Relaxed structures: Fd-3m ScNi2(111) on P63/mmc MoS2(0001)

3 cells of ScNi2(111) on 7 of MoS2(0001), with [11-2] along [5-4-10]; the film is strained by +0.3% and +0.3% in the plane and −0.1% along its normal. The learned potential PET-MAD placed the film on the substrate, for up to three pairs of terminations. DFT then relaxed up to 6 Å on each side of the interface, with the rest of the substrate held and the rest of the film rigid, and the same atoms of each slab alone.

The interface (28 Mo, 36 Ni, 56 S and 18 Sc atoms), relaxed in r2SCAN+rVV10:
138
Lattice="-1.5874 8.2483 0 -6.3495 -5.4989 0 0 0 48" pbc="T T F"
S -6.351 -1.832 7.263
S -3.176 -1.832 7.263
S -4.763 0.918 7.263
S -1.589 0.918 7.263
S -6.351 3.667 7.263
S -3.176 3.667 7.263
S -1.589 6.417 7.263
Mo -6.352 -3.666 8.819
Mo -4.764 -0.916 8.819
Mo -1.59 -0.916 8.819
Mo -6.352 1.833 8.819
Mo -3.177 1.833 8.819
Mo -4.764 4.583 8.819
Mo -1.59 4.583 8.819
S -6.352 -1.831 10.374
S -3.177 -1.831 10.374
S -4.764 0.918 10.374
S -1.589 0.918 10.374
S -6.352 3.668 10.374
S -3.177 3.668 10.374
S -1.589 6.417 10.374
S -6.349 -3.666 13.424
S -4.762 -0.916 13.424
S -1.587 -0.916 13.424
S -6.349 1.833 13.424
S -3.175 1.833 13.424
S -4.762 4.582 13.424
S -1.587 4.582 13.424
Mo -6.349 -1.833 14.98
Mo -3.175 -1.833 14.98
Mo -4.762 0.916 14.98
Mo -1.587 0.916 14.98
Mo -6.349 3.666 14.98
Mo -3.175 3.666 14.98
Mo -1.587 6.415 14.98
S -6.349 -3.666 16.536
S -4.762 -0.916 16.536
S -1.587 -0.916 16.536
S -6.349 1.833 16.536
S -3.175 1.833 16.536
S -4.762 4.582 16.536
S -1.587 4.582 16.536
S -6.349 -1.833 19.625
S -3.175 -1.833 19.625
S -4.762 0.916 19.625
S -1.587 0.916 19.625
S -6.349 3.666 19.625
S -3.175 3.666 19.625
S -1.587 6.415 19.625
Mo -6.349 -3.666 21.181
Mo -4.762 -0.916 21.181
Mo -1.587 -0.916 21.181
Mo -6.349 1.833 21.181
Mo -3.175 1.833 21.181
Mo -4.762 4.582 21.181
Mo -1.587 4.582 21.181
S -6.349 -1.833 22.737
S -3.175 -1.833 22.737
S -4.762 0.916 22.737
S -1.587 0.916 22.737
S -6.349 3.666 22.737
S -3.175 3.666 22.737
S -1.587 6.415 22.737
S -6.363 -3.653 25.728
S -6.344 1.826 25.699
S -3.155 1.827 25.729
S -1.593 4.56 25.733
S -4.744 -0.99 25.771
S -1.652 -0.902 25.776
S -4.712 4.628 25.771
Mo -4.715 0.853 27.245
Mo -6.329 3.727 27.239
Mo -1.652 6.399 27.248
Mo -6.359 -1.842 27.313
Mo -1.582 0.926 27.311
Mo -3.169 3.649 27.308
Mo -3.174 -1.838 27.378
S -6.345 1.831 28.626
S -6.261 -3.683 28.908
S -3.229 1.772 28.911
S -1.62 4.651 28.911
S -4.906 -0.871 29.035
S -1.471 -0.817 29.031
S -4.733 4.432 29.021
Sc -1.579 2.73 30.598
Sc -3.171 -1.835 30.682
Ni -5.659 -0.849 31.073
Ni -1.08 -0.189 31.075
Sc -6.351 1.822 31.088
Ni -4.393 3.774 31.065
Sc -5.34 -3.631 31.742
Sc -3.639 0.941 31.74
Sc -2.124 5.409 31.734
Ni -6.882 -1.845 32.992
Ni -1.334 1.363 32.997
Ni -2.921 3.204 32.989
Ni -4.496 -1.392 33.11
Ni -2.141 -0.921 33.112
Ni -4.494 5.053 33.109
Ni -6.076 0.423 33.154
Ni -7.714 2.282 33.152
Ni -5.289 2.774 33.157
Sc -5.304 -3.664 34.632
Sc -3.709 0.908 34.63
Sc -2.138 5.496 34.626
Ni -1.598 2.747 35.011
Ni -3.189 -1.84 35.086
Ni -6.361 1.83 35.095
Sc -5.835 -0.926 35.554
Sc -1.066 0 35.559
Sc -4.231 3.659 35.553
Ni -6.636 -3.206 37.022
Ni -4.247 -2.746 37.026
Ni -3.455 -0.464 37.023
Ni -7.422 0.92 37.026
Ni -5.049 1.377 37.022
Ni -2.66 1.837 37.026
Ni -6.63 3.202 37.023
Ni -1.868 4.119 37.023
Ni -3.462 5.959 37.022
Sc -5.84 -0.919 38.528
Sc -1.078 -0.003 38.528
Sc -4.253 3.663 38.528
Ni -5.311 -3.667 38.948
Ni -3.724 0.915 38.948
Ni -2.136 5.498 38.948
Sc -3.195 -1.837 39.698
Sc -6.37 1.829 39.698
Sc -1.608 2.746 39.698
Ni -6.386 -4.599 40.817
Ni -5.581 -2.275 40.818
Ni -7.146 -0.47 40.818
Ni -4.799 -0.016 40.817
Ni -2.383 0.447 40.818
Ni -3.993 2.308 40.818
Ni -5.558 4.113 40.818
Ni -3.211 4.566 40.817
Ni -2.406 6.89 40.818

The strained slab of Fd-3m ScNi2(111) alone (36 Ni and 18 Sc atoms), relaxed in r2SCAN+rVV10:
54
Lattice="-1.5874 8.2483 0 -6.3495 -5.4989 0 0 0 24" pbc="T T F"
Sc -3.153 -1.854 6.881
Sc -6.328 1.812 6.881
Sc -1.566 2.729 6.881
Ni -5.802 -0.937 7.396
Ni -1.04 -0.02 7.396
Ni -4.215 3.646 7.396
Sc -5.275 -3.685 8.009
Sc -3.687 0.897 8.009
Sc -2.1 5.48 8.009
Ni -6.885 -1.854 9.34
Ni -4.489 -1.391 9.346
Ni -2.123 -0.938 9.34
Ni -6.085 0.455 9.339
Ni -1.323 1.371 9.339
Ni -7.664 2.275 9.346
Ni -5.298 2.728 9.34
Ni -2.901 3.191 9.346
Ni -4.498 5.037 9.339
Sc -5.293 -3.678 10.892
Sc -3.705 0.904 10.892
Sc -2.118 5.486 10.892
Ni -3.174 -1.847 11.327
Ni -6.349 1.819 11.327
Ni -1.587 2.735 11.327
Sc -5.817 -0.931 11.797
Sc -1.054 -0.014 11.797
Sc -4.229 3.652 11.797
Ni -6.625 -3.216 13.279
Ni -4.236 -2.756 13.282
Ni -3.444 -0.474 13.279
Ni -7.41 0.909 13.282
Ni -5.037 1.366 13.279
Ni -2.648 1.826 13.282
Ni -6.619 3.192 13.279
Ni -1.857 4.108 13.279
Ni -3.45 5.949 13.279
Sc -5.829 -0.93 14.784
Sc -1.067 -0.013 14.784
Sc -4.241 3.653 14.784
Ni -5.3 -3.678 15.204
Ni -3.712 0.905 15.204
Ni -2.125 5.487 15.204
Sc -3.184 -1.847 15.955
Sc -6.359 1.819 15.955
Sc -1.597 2.735 15.955
Ni -6.375 -4.609 17.073
Ni -5.569 -2.285 17.075
Ni -7.134 -0.48 17.074
Ni -4.787 -0.027 17.073
Ni -2.372 0.436 17.074
Ni -3.982 2.297 17.075
Ni -5.547 4.102 17.074
Ni -3.2 4.555 17.073
Ni -2.394 6.879 17.075

The interface (28 Mo, 36 Ni, 56 S and 18 Sc atoms), relaxed in r2SCAN+rVV10:
138
Lattice="-1.5874 8.2483 0 -6.3495 -5.4989 0 0 0 48" pbc="T T F"
S -6.351 -1.832 7.087
S -3.176 -1.832 7.087
S -4.763 0.918 7.087
S -1.589 0.918 7.087
S -6.351 3.667 7.087
S -3.176 3.667 7.087
S -1.589 6.417 7.087
Mo -6.352 -3.666 8.642
Mo -4.764 -0.916 8.642
Mo -1.59 -0.916 8.642
Mo -6.352 1.833 8.642
Mo -3.177 1.833 8.642
Mo -4.764 4.583 8.642
Mo -1.59 4.583 8.642
S -6.352 -1.831 10.198
S -3.177 -1.831 10.198
S -4.764 0.918 10.198
S -1.589 0.918 10.198
S -6.352 3.668 10.198
S -3.177 3.668 10.198
S -1.589 6.417 10.198
S -6.349 -3.666 13.248
S -4.762 -0.916 13.248
S -1.587 -0.916 13.248
S -6.349 1.833 13.248
S -3.175 1.833 13.248
S -4.762 4.582 13.248
S -1.587 4.582 13.248
Mo -6.349 -1.833 14.803
Mo -3.175 -1.833 14.803
Mo -4.762 0.916 14.803
Mo -1.587 0.916 14.803
Mo -6.349 3.666 14.803
Mo -3.175 3.666 14.803
Mo -1.587 6.415 14.803
S -6.349 -3.666 16.359
S -4.762 -0.916 16.359
S -1.587 -0.916 16.359
S -6.349 1.833 16.359
S -3.175 1.833 16.359
S -4.762 4.582 16.359
S -1.587 4.582 16.359
S -6.349 -1.833 19.449
S -3.175 -1.833 19.449
S -4.762 0.916 19.449
S -1.587 0.916 19.449
S -6.349 3.666 19.449
S -3.175 3.666 19.449
S -1.587 6.415 19.449
Mo -6.349 -3.666 21.005
Mo -4.762 -0.916 21.005
Mo -1.587 -0.916 21.005
Mo -6.349 1.833 21.005
Mo -3.175 1.833 21.005
Mo -4.762 4.582 21.005
Mo -1.587 4.582 21.005
S -6.349 -1.833 22.56
S -3.175 -1.833 22.56
S -4.762 0.916 22.56
S -1.587 0.916 22.56
S -6.349 3.666 22.56
S -3.175 3.666 22.56
S -1.587 6.415 22.56
S -6.337 -3.671 25.609
S -4.756 -0.936 25.603
S -1.597 -0.928 25.588
S -6.344 1.839 25.593
S -3.171 1.833 25.586
S -4.761 4.559 25.621
S -1.578 4.559 25.599
Mo -4.755 0.907 27.132
Mo -1.587 0.91 27.134
Mo -1.585 6.403 27.126
Mo -3.17 -1.853 27.156
Mo -6.344 -1.845 27.163
Mo -6.352 3.655 27.173
Mo -3.164 3.651 27.159
S -4.74 -0.905 28.733
S -1.562 -0.918 28.706
S -6.359 1.785 28.719
S -3.173 1.812 28.726
S -1.578 4.605 28.745
S -6.383 -3.686 28.762
S -4.742 4.55 28.787
Ni -6.492 -0.99 30.685
Ni -1.689 -0.182 30.731
Ni -5.75 1.314 30.749
Ni -7.266 3.153 30.713
Ni -2.478 4.076 30.695
Ni -4.163 5.845 30.678
Ni -4.164 -0.589 30.78
Ni -0.839 2.182 30.765
Ni -4.9 3.63 30.787
Sc -3.297 1.732 31.798
Sc -1.732 6.314 31.904
Sc -4.901 -2.837 32.027
Ni -2.806 -1.011 32.646
Ni -1.199 3.552 32.638
Ni -5.944 2.675 32.663
Sc -5.437 -0.06 33.097
Sc -0.685 0.803 33.092
Sc -3.819 4.475 33.088
Ni -6.227 -2.382 34.591
Ni -3.852 -1.934 34.59
Ni -3.056 0.371 34.58
Ni -7.03 1.737 34.581
Ni -4.636 2.201 34.592
Ni -2.261 2.65 34.58
Ni -6.234 4.037 34.599
Ni -1.465 4.954 34.572
Ni -3.052 6.774 34.581
Sc -5.444 -0.089 36.055
Sc -0.681 0.827 36.055
Sc -3.856 4.493 36.055
Ni -4.916 -2.84 36.552
Ni -3.328 1.742 36.552
Ni -1.741 6.325 36.552
Sc -2.799 -1.007 36.982
Sc -5.973 2.659 36.982
Sc -1.211 3.576 36.982
Ni -5.971 -3.756 38.528
Ni -5.178 -1.472 38.528
Ni -6.772 0.367 38.529
Ni -4.384 0.826 38.528
Ni -2.009 1.283 38.529
Ni -3.591 3.111 38.528
Ni -5.184 4.949 38.529
Ni -2.797 5.408 38.528
Ni -2.003 7.693 38.528
Sc -2.795 -1.011 39.895
Sc -5.97 2.655 39.895
Sc -1.208 3.571 39.895
Ni -5.44 -0.094 40.47
Ni -0.678 0.823 40.47
Ni -3.853 4.489 40.47
Sc -4.913 -2.847 40.952
Sc -3.326 1.736 40.952
Sc -1.739 6.318 40.952

The strained slab of Fd-3m ScNi2(111) alone (36 Ni and 18 Sc atoms), relaxed in r2SCAN+rVV10:
54
Lattice="-1.5874 8.2483 0 -6.3495 -5.4989 0 0 0 24" pbc="T T F"
Ni -6.465 -1.012 6.919
Ni -4.108 -0.558 6.912
Ni -1.703 -0.096 6.919
Ni -5.679 1.256 6.919
Ni -0.917 2.173 6.919
Ni -7.283 3.108 6.912
Ni -4.878 3.57 6.919
Ni -2.521 4.024 6.912
Ni -4.092 5.838 6.919
Sc -4.888 -2.854 8.036
Sc -3.3 1.728 8.036
Sc -1.713 6.31 8.036
Ni -2.777 -1.02 8.775
Ni -5.952 2.646 8.775
Ni -1.19 3.563 8.775
Sc -5.417 -0.105 9.223
Sc -0.655 0.812 9.223
Sc -3.83 4.478 9.223
Ni -6.213 -2.395 10.713
Ni -3.834 -1.94 10.712
Ni -3.038 0.358 10.711
Ni -7.009 1.726 10.712
Ni -4.626 2.187 10.713
Ni -2.247 2.643 10.712
Ni -6.213 4.024 10.711
Ni -1.451 4.94 10.711
Ni -3.039 6.77 10.713
Sc -5.428 -0.1 12.178
Sc -0.666 0.816 12.178
Sc -3.841 4.482 12.178
Ni -4.9 -2.851 12.676
Ni -3.313 1.731 12.676
Ni -1.725 6.314 12.676
Sc -2.783 -1.018 13.105
Sc -5.958 2.648 13.105
Sc -1.196 3.565 13.105
Ni -5.956 -3.768 14.651
Ni -5.163 -1.483 14.651
Ni -6.756 0.356 14.652
Ni -4.369 0.815 14.651
Ni -1.994 1.272 14.652
Ni -3.575 3.1 14.651
Ni -5.169 4.938 14.652
Ni -2.781 5.397 14.651
Ni -1.988 7.682 14.651
Sc -2.78 -1.022 16.018
Sc -5.954 2.644 16.018
Sc -1.192 3.56 16.018
Ni -5.425 -0.105 16.593
Ni -0.662 0.812 16.593
Ni -3.837 4.478 16.593
Sc -4.898 -2.857 17.075
Sc -3.311 1.725 17.075
Sc -1.723 6.307 17.075

The interface (28 Mo, 36 Ni, 56 S and 18 Sc atoms), relaxed in r2SCAN+rVV10:
138
Lattice="-1.5874 8.2483 0 -6.3495 -5.4989 0 0 0 48" pbc="T T F"
S -6.351 -1.832 6.657
S -3.176 -1.832 6.657
S -4.763 0.918 6.657
S -1.589 0.918 6.657
S -6.351 3.667 6.657
S -3.176 3.667 6.657
S -1.589 6.417 6.657
Mo -6.352 -3.666 8.213
Mo -4.764 -0.916 8.213
Mo -1.59 -0.916 8.213
Mo -6.352 1.833 8.213
Mo -3.177 1.833 8.213
Mo -4.764 4.583 8.213
Mo -1.59 4.583 8.213
S -6.352 -1.831 9.768
S -3.177 -1.831 9.768
S -4.764 0.918 9.768
S -1.589 0.918 9.768
S -6.352 3.668 9.768
S -3.177 3.668 9.768
S -1.589 6.417 9.768
S -6.349 -3.666 12.818
S -4.762 -0.916 12.818
S -1.587 -0.916 12.818
S -6.349 1.833 12.818
S -3.175 1.833 12.818
S -4.762 4.582 12.818
S -1.587 4.582 12.818
Mo -6.349 -1.833 14.374
Mo -3.175 -1.833 14.374
Mo -4.762 0.916 14.374
Mo -1.587 0.916 14.374
Mo -6.349 3.666 14.374
Mo -3.175 3.666 14.374
Mo -1.587 6.415 14.374
S -6.349 -3.666 15.93
S -4.762 -0.916 15.93
S -1.587 -0.916 15.93
S -6.349 1.833 15.93
S -3.175 1.833 15.93
S -4.762 4.582 15.93
S -1.587 4.582 15.93
S -6.349 -1.833 19.019
S -3.175 -1.833 19.019
S -4.762 0.916 19.019
S -1.587 0.916 19.019
S -6.349 3.666 19.019
S -3.175 3.666 19.019
S -1.587 6.415 19.019
Mo -6.349 -3.666 20.575
Mo -4.762 -0.916 20.575
Mo -1.587 -0.916 20.575
Mo -6.349 1.833 20.575
Mo -3.175 1.833 20.575
Mo -4.762 4.582 20.575
Mo -1.587 4.582 20.575
S -6.349 -1.833 22.131
S -3.175 -1.833 22.131
S -4.762 0.916 22.131
S -1.587 0.916 22.131
S -6.349 3.666 22.131
S -3.175 3.666 22.131
S -1.587 6.415 22.131
S -4.724 -0.891 25.144
S -1.56 -0.948 25.14
S -4.778 4.591 25.145
S -6.323 -3.656 25.164
S -6.337 1.835 25.237
S -3.168 1.82 25.166
S -1.585 4.599 25.163
Mo -6.301 -1.78 26.691
Mo -3.156 -1.829 26.712
Mo -4.748 0.891 26.743
Mo -1.552 0.86 26.688
Mo -6.321 3.686 26.739
Mo -3.211 3.679 26.691
Mo -1.595 6.426 26.746
S -6.381 -3.621 28.249
S -3.099 1.848 28.247
S -4.735 -0.96 28.32
S -1.612 -0.903 28.323
S -1.59 4.523 28.254
S -4.718 4.612 28.31
S -6.334 1.834 28.659
Sc -4.419 0.853 30.174
Sc -6.447 4.005 30.179
Sc -1.789 6.17 30.174
Ni -6.855 -1.815 31.815
Ni -4.494 -1.371 31.79
Ni -2.082 -0.897 31.786
Ni -1.275 1.36 31.815
Ni -2.91 3.187 31.817
Ni -4.458 5.024 31.778
Ni -6.132 0.428 31.886
Ni -7.634 2.36 31.883
Ni -5.218 2.709 31.878
Sc -5.281 -3.619 33.175
Sc -3.641 0.901 33.175
Sc -2.136 5.466 33.169
Ni -3.152 -1.835 33.682
Ni -1.568 2.747 33.705
Ni -6.322 1.833 33.761
Sc -5.808 -0.915 34.218
Sc -1.023 0.003 34.218
Sc -4.208 3.653 34.216
Ni -6.6 -3.2 35.675
Ni -4.221 -2.744 35.658
Ni -3.418 -0.458 35.659
Ni -7.399 0.911 35.675
Ni -5.006 1.371 35.685
Ni -2.626 1.828 35.671
Ni -6.599 3.216 35.678
Ni -1.843 4.122 35.672
Ni -3.428 5.952 35.662
Sc -5.804 -0.917 37.166
Sc -1.042 -0.001 37.166
Sc -4.217 3.665 37.166
Ni -5.277 -3.665 37.625
Ni -3.689 0.918 37.625
Ni -2.102 5.5 37.625
Sc -3.159 -1.834 38.114
Sc -6.334 1.832 38.114
Sc -1.572 2.749 38.114
Ni -6.336 -4.582 39.562
Ni -5.539 -2.29 39.563
Ni -7.128 -0.457 39.564
Ni -4.748 0 39.562
Ni -2.366 0.46 39.564
Ni -3.952 2.293 39.563
Ni -5.54 4.125 39.564
Ni -3.161 4.583 39.562
Ni -2.364 6.875 39.563
Sc -3.155 -1.834 41.061
Sc -6.329 1.832 41.061
Sc -1.567 2.748 41.061
Ni -5.801 -0.913 41.441
Ni -1.039 0.003 41.441
Ni -4.214 3.669 41.441

The strained slab of Fd-3m ScNi2(111) alone (36 Ni and 18 Sc atoms), relaxed in r2SCAN+rVV10:
54
Lattice="-1.5874 8.2483 0 -6.3495 -5.4989 0 0 0 24" pbc="T T F"
Sc -5.241 -3.667 6.524
Sc -3.654 0.915 6.524
Sc -2.067 5.498 6.524
Ni -6.816 -1.819 7.824
Ni -4.466 -1.371 7.811
Ni -2.054 -0.903 7.824
Ni -6.033 0.438 7.824
Ni -1.271 1.355 7.824
Ni -7.64 2.295 7.811
Ni -5.229 2.763 7.824
Ni -2.878 3.212 7.811
Ni -4.446 5.02 7.824
Sc -5.251 -3.664 9.342
Sc -3.664 0.919 9.342
Sc -2.077 5.501 9.342
Ni -3.137 -1.83 9.74
Ni -6.312 1.836 9.74
Ni -1.55 2.753 9.74
Sc -5.776 -0.916 10.257
Sc -1.014 0.001 10.257
Sc -4.189 3.667 10.257
Ni -6.579 -3.204 11.72
Ni -4.19 -2.745 11.723
Ni -3.398 -0.46 11.723
Ni -7.364 0.921 11.723
Ni -4.991 1.378 11.72
Ni -2.602 1.837 11.723
Ni -6.573 3.206 11.723
Ni -1.811 4.122 11.723
Ni -3.404 5.961 11.72
Sc -5.783 -0.915 13.218
Sc -1.021 0.002 13.218
Sc -4.196 3.668 13.218
Ni -5.255 -3.662 13.677
Ni -3.668 0.92 13.677
Ni -2.081 5.503 13.677
Sc -3.138 -1.831 14.165
Sc -6.313 1.835 14.165
Sc -1.551 2.751 14.165
Ni -6.315 -4.58 15.614
Ni -5.518 -2.287 15.615
Ni -7.107 -0.454 15.616
Ni -4.727 0.003 15.614
Ni -2.345 0.462 15.616
Ni -3.931 2.295 15.615
Ni -5.519 4.128 15.616
Ni -3.14 4.585 15.614
Ni -2.343 6.878 15.615
Sc -3.134 -1.832 17.113
Sc -6.308 1.834 17.113
Sc -1.546 2.751 17.113
Ni -5.78 -0.911 17.493
Ni -1.018 0.006 17.493
Ni -4.193 3.672 17.493
